Relaxed structures: Fd-3m Ge(111) on P42/nmc HfO2(100)

5 cells of Ge(111) on 4 of HfO2(100), with [1-21] along [010]; the film is strained by +3.0% and +2.9% in the plane and −1.4% along its normal. The learned potential PET-MAD placed the film on the substrate, for up to three pairs of terminations. DFT then relaxed up to 6 Å on each side of the interface, with the rest of the substrate held and the rest of the film rigid, and the same atoms of each slab alone.

The interface (Ge70H5Hf44O88), relaxed in r2SCAN+rVV10:
207
Lattice="-7.1284 0 0 -3.5642 -10.3046 0 0 0 56" pbc="T T F"
O -8.911 -9.394 6.77
O -5.346 -9.394 6.77
O -8.912 -6.962 6.835
O -5.348 -6.962 6.835
O -5.346 -4.242 6.77
O -1.782 -4.242 6.77
O -5.348 -1.81 6.835
O -1.783 -1.81 6.835
Hf -7.129 -8.258 7.11
Hf -3.565 -8.258 7.11
Hf -7.129 -3.106 7.11
Hf -3.565 -3.106 7.11
Hf -8.91 -5.628 8.375
Hf -5.346 -5.628 8.375
Hf -5.346 -0.476 8.375
Hf -1.782 -0.476 8.375
O -7.127 -9.611 8.622
O -3.563 -9.611 8.622
O -7.127 -4.459 8.622
O -3.563 -4.459 8.622
O -7.129 -6.992 8.669
O -3.565 -6.992 8.669
O -7.129 -1.839 8.669
O -3.565 -1.839 8.669
O -8.912 -6.169 10.435
O -5.348 -6.169 10.435
O -5.348 -1.017 10.435
O -1.784 -1.017 10.435
O -8.91 -8.737 10.591
O -5.346 -8.737 10.591
Hf -7.126 -7.782 10.601
Hf -3.562 -7.782 10.601
O -5.346 -3.585 10.591
O -1.782 -3.585 10.591
Hf -7.126 -2.63 10.601
Hf -3.562 -2.63 10.601
O -7.128 -9.266 12.275
O -3.564 -9.266 12.275
O -7.128 -6.69 12.275
O -3.564 -6.69 12.275
Hf -5.346 -5.152 12.275
Hf -1.782 -5.152 12.275
O -7.128 -4.114 12.275
O -3.564 -4.114 12.275
O -7.129 -1.538 12.275
O -3.564 -1.538 12.275
Hf -5.346 0 12.275
Hf -1.782 0 12.275
O -8.911 -8.767 14.057
O -5.346 -8.767 14.057
Hf -7.128 -7.729 14.057
Hf -3.564 -7.729 14.057
O -8.911 -6.191 14.057
O -5.346 -6.191 14.057
O -5.346 -3.615 14.057
O -1.782 -3.615 14.057
Hf -7.128 -2.576 14.057
Hf -3.564 -2.576 14.057
O -5.346 -1.038 14.057
O -1.782 -1.038 14.057
O -7.128 -9.266 15.839
O -3.564 -9.266 15.839
O -7.128 -6.69 15.839
O -3.564 -6.69 15.839
Hf -5.346 -5.152 15.839
Hf -1.782 -5.152 15.839
O -7.128 -4.114 15.839
O -3.564 -4.114 15.839
O -7.129 -1.538 15.839
O -3.564 -1.538 15.839
Hf -5.346 0 15.839
Hf -1.782 0 15.839
O -8.911 -8.767 17.621
O -5.346 -8.767 17.621
Hf -7.128 -7.729 17.621
Hf -3.564 -7.729 17.621
O -8.911 -6.191 17.621
O -5.346 -6.191 17.621
O -5.346 -3.615 17.621
O -1.782 -3.615 17.621
Hf -7.128 -2.576 17.621
Hf -3.564 -2.576 17.621
O -5.346 -1.038 17.621
O -1.782 -1.038 17.621
O -7.128 -9.266 19.403
O -3.564 -9.266 19.403
O -7.128 -6.69 19.403
O -3.564 -6.69 19.403
Hf -5.346 -5.152 19.403
Hf -1.782 -5.152 19.403
O -7.128 -4.114 19.403
O -3.564 -4.114 19.403
O -7.129 -1.538 19.403
O -3.564 -1.538 19.403
Hf -5.346 0 19.403
Hf -1.782 0 19.403
O -5.341 -8.664 20.947
O -5.35 -3.574 21.049
O -8.916 -6.254 21.086
O -5.357 -1.057 21.136
Hf -7.113 -7.754 21.173
Hf -3.587 -7.718 21.187
O -1.79 -3.639 21.24
Hf -7.082 -2.567 21.2
Hf -3.617 -2.577 21.209
O -8.935 -8.819 21.273
O -5.307 -6.18 21.322
O -1.763 -1.066 21.284
O -7.013 -9.341 22.794
Hf -1.813 -5.169 22.819
Hf -8.907 -10.257 22.883
O -3.749 -9.348 22.896
O -7.089 -4.189 22.85
O -3.626 -4.162 22.883
O -7.365 -6.725 23.041
O -3.22 -6.761 23.113
O -6.838 -1.576 23.141
O -3.803 -1.566 23.102
Hf -5.337 -5.264 23.19
Hf -1.854 -0.301 23.208
O -8.928 -8.943 24.528
Hf -3.754 -8.13 24.623
Hf -7.063 -7.959 24.614
O -5.267 -6.7 24.601
Hf -7.311 -2.966 24.647
O -1.785 -4.198 24.694
O -5.397 -3.728 24.685
O -1.752 -1.668 24.653
O -5.448 -9.238 24.824
Hf -3.513 -2.877 24.825
O -4.153 -1.357 25.902
O -7.752 -6.791 25.978
Ge -3.709 -8.653 27.411
Ge -3.733 -4.59 27.36
Ge -7.314 -2.568 27.444
Ge -3.853 -0.715 27.589
Ge -7.414 -6.666 27.753
Ge -6.11 -8.817 28.198
Ge -6.076 -4.584 28.276
Ge -6.236 -0.485 28.299
Ge -2.683 -6.624 28.407
Ge -2.501 -2.672 28.39
Ge -6.194 -8.809 30.695
Ge -6.175 -4.662 30.745
Ge -2.641 -6.691 30.836
Ge -2.608 -2.592 30.825
Ge -6.19 -0.518 30.757
Ge -8.561 -8.774 31.553
Ge -5.022 -6.733 31.558
Ge -8.548 -4.65 31.575
Ge -5.004 -2.598 31.554
Ge -1.425 -0.528 31.568
Ge -8.568 -8.779 34.023
Ge -5.004 -6.718 34.023
Ge -8.568 -4.657 34.023
Ge -5.004 -2.596 34.023
Ge -1.44 -0.535 34.023
Ge -3.816 -8.78 34.792
Ge -7.38 -6.719 34.792
Ge -3.816 -4.658 34.792
Ge -7.38 -2.597 34.792
Ge -3.816 -0.536 34.792
Ge -3.816 -8.779 37.244
Ge -7.38 -6.718 37.244
Ge -3.816 -4.657 37.244
Ge -7.38 -2.596 37.244
Ge -3.816 -0.535 37.244
Ge -6.192 -8.78 38.013
Ge -2.628 -6.719 38.013
Ge -6.192 -4.658 38.013
Ge -2.628 -2.597 38.013
Ge -6.192 -0.536 38.013
Ge -6.192 -8.779 40.464
Ge -2.628 -6.718 40.464
Ge -6.192 -4.657 40.464
Ge -2.628 -2.596 40.464
Ge -6.192 -0.535 40.464
Ge -8.568 -8.78 41.233
Ge -5.004 -6.719 41.233
Ge -8.568 -4.658 41.233
Ge -5.004 -2.597 41.233
Ge -1.44 -0.536 41.233
Ge -8.573 -8.783 43.685
Ge -5.009 -6.722 43.685
Ge -8.573 -4.661 43.685
Ge -5.009 -2.6 43.685
Ge -1.445 -0.539 43.685
Ge -3.821 -8.783 44.462
Ge -7.386 -6.722 44.462
Ge -3.821 -4.661 44.462
Ge -7.386 -2.6 44.462
Ge -3.821 -0.539 44.462
Ge -3.831 -8.784 46.911
Ge -7.395 -6.723 46.911
Ge -3.831 -4.662 46.911
Ge -7.395 -2.601 46.911
Ge -3.831 -0.54 46.911
Ge -6.207 -8.784 47.643
Ge -2.643 -6.723 47.643
Ge -6.207 -4.662 47.643
Ge -2.643 -2.601 47.643
Ge -6.207 -0.54 47.643
H -6.211 -8.786 49.187
H -2.647 -6.725 49.187
H -6.211 -4.665 49.187
H -2.647 -2.604 49.187
H -6.211 -0.543 49.187

The strained slab of Fd-3m Ge(111) alone (Ge70H5), relaxed in r2SCAN+rVV10:
75
Lattice="-7.1284 0 0 -3.5642 -10.3046 0 0 0 35.84" pbc="T T F"
Ge -3.807 -8.829 6.866
Ge -7.371 -2.591 6.866
Ge -7.378 -6.747 7.806
Ge -3.815 -4.672 7.798
Ge -3.9 -0.559 7.828
Ge -6.358 -0.555 8.028
Ge -6.066 -8.824 8.056
Ge -2.706 -6.87 8.071
Ge -6.269 -4.546 8.071
Ge -2.5 -2.591 8.057
Ge -6.159 -0.557 10.518
Ge -6.196 -8.8 10.566
Ge -2.618 -6.742 10.574
Ge -6.183 -4.677 10.576
Ge -2.633 -2.619 10.566
Ge -8.56 -8.811 11.344
Ge -5.001 -6.736 11.343
Ge -8.566 -4.679 11.343
Ge -4.998 -2.604 11.344
Ge -1.42 -0.556 11.334
Ge -8.565 -8.801 13.809
Ge -5.001 -6.74 13.809
Ge -8.565 -4.679 13.809
Ge -5.001 -2.618 13.809
Ge -1.437 -0.557 13.809
Ge -3.813 -8.802 14.578
Ge -7.377 -6.741 14.578
Ge -3.813 -4.68 14.578
Ge -7.377 -2.619 14.578
Ge -3.813 -0.558 14.578
Ge -3.813 -8.801 17.029
Ge -7.377 -6.74 17.029
Ge -3.813 -4.679 17.029
Ge -7.377 -2.618 17.029
Ge -3.813 -0.557 17.029
Ge -6.189 -8.802 17.798
Ge -2.625 -6.741 17.798
Ge -6.189 -4.68 17.798
Ge -2.625 -2.619 17.798
Ge -6.189 -0.558 17.798
Ge -6.189 -8.801 20.25
Ge -2.625 -6.74 20.25
Ge -6.189 -4.679 20.25
Ge -2.625 -2.618 20.25
Ge -6.189 -0.557 20.25
Ge -8.565 -8.802 21.019
Ge -5.001 -6.741 21.019
Ge -8.565 -4.68 21.019
Ge -5.001 -2.619 21.019
Ge -1.437 -0.558 21.019
Ge -8.569 -8.805 23.471
Ge -5.005 -6.744 23.471
Ge -8.569 -4.683 23.471
Ge -5.005 -2.622 23.471
Ge -1.441 -0.561 23.471
Ge -3.818 -8.805 24.247
Ge -7.382 -6.744 24.247
Ge -3.818 -4.683 24.247
Ge -7.382 -2.622 24.247
Ge -3.818 -0.561 24.247
Ge -3.827 -8.806 26.696
Ge -7.391 -6.745 26.696
Ge -3.827 -4.684 26.696
Ge -7.391 -2.623 26.696
Ge -3.827 -0.562 26.696
Ge -6.204 -8.806 27.428
Ge -2.639 -6.745 27.428
Ge -6.204 -4.684 27.428
Ge -2.639 -2.623 27.428
Ge -6.204 -0.562 27.428
H -6.208 -8.809 28.972
H -2.643 -6.748 28.972
H -6.208 -4.687 28.972
H -2.643 -2.626 28.972
H -6.208 -0.565 28.972
